Relaxed crystal structures

KIn2Bi2 (P-6m2), relaxed in r2SCAN+rVV10:
{"group": "P-6m2", "cell": {"a": 4.643, "c": 10.05}, "sites": [["K", "1a", 0, 0, 0], ["Bi", "2h", "1/3", "2/3", 0.2441], ["In", "2i", "2/3", "1/3", 0.357]]}

Li3InBi2 (P-3m1), relaxed in r2SCAN+rVV10:
{"group": "P-3m1", "cell": {"a": 4.918, "c": 6.206}, "sites": [["Li", "1a", 0, 0, 0], ["Li", "2d", "1/3", "2/3", 0.3141], ["In", "1b", 0, 0, 0.5], ["Bi", "2d", "1/3", "2/3", 0.8077]]}
